Trigonal Fe4GaGe3 from first principles

The starting structure is a guess, made by putting other elements into another crystal's structure, and relaxing or resizing it with learned potentials.

The geometry is from PBEsol (GPAW, 550 eV cutoff) under symmetry constraints. Single-point runs followed with r2SCAN (VASP). Values from the machine-learned potential PET-OMat-S follow a separate relaxation.

Computing times, on virtual CPUs of a shared AMD EPYC server
Method | k-points | One run
PBEsol (GPAW) | 8×8×8 | 2.6 min on 8 CPUs
r2SCAN (VASP) | 8×8×8 | not given
v2-sregTM (VASP) | 8×8×8 | not given
PET-OMat-S | n/a | under 1 s on 1 CPU
PBEsol+DMFT (w2dynamics) | 8×8×8 | not given
One run is the wall time to compute the 8-atom cell from scratch, at fixed geometry with those k-points, plus any analysis of its bands, orbitals and charges, which differs between methods. DMFT's k-points and times are for primitive cells, which can have fewer atoms, and one run covers its bands and all the iterations of its loop.

The density of states is a broadened average over interpolated bands, and can be 20% or more from the value at the Fermi level itself. The spins were started parallel, and another order may lie lower.

The crystal is trigonal (R3). Its primitive cell in JSON:
{"lattice_angstrom": [[3.2527, 1.8779, 2.6991], [-3.2527, 1.8779, 2.6991], [0.0, -3.7558, 2.6991]], "species": ["Fe", "Fe", "Fe", "Fe", "Ga", "Ge", "Ge", "Ge"], "fractional": [[0.0016, 0.0016, 0.0016], [0.4888, 0.7182, 0.2218], [0.2218, 0.4888, 0.7182], [0.7182, 0.2218, 0.4888], [0.7042, 0.7042, 0.7042], [0.0097, 0.5189, 0.199], [0.199, 0.0097, 0.5189], [0.5189, 0.199, 0.0097]]}

Property | PBEsol | PET-OMat-S | r2SCAN
Formation energy (eV/atom) | −0.199 | −0.087 | n/a
Spin moment per atom (μB) | 0.64 | n/a | 0.86
Volume per atom (Å³) | 12.37 | 12.94 | n/a
Bulk modulus (GPa) | n/a | 120 | n/a
Density of states at E_F (states/eV per atom) | 0.82 | n/a | 0.62

It has no band gap in PBEsol, and the states at the Fermi level are mainly Fe d. Dynamical mean-field theory (PBEsol+DMFT in w2dynamics; U = 6.6 eV and J = 0.82 eV on Fe d) describes the paramagnet at 600 K. Such results depend on U and J. The paramagnet is a Fermi liquid. It has a mass enhancement of 2.0 and unscreened d moments of up to 0.8 μB.

At 0 K, PET-OMat-S finds a vibration that is very soft or unstable.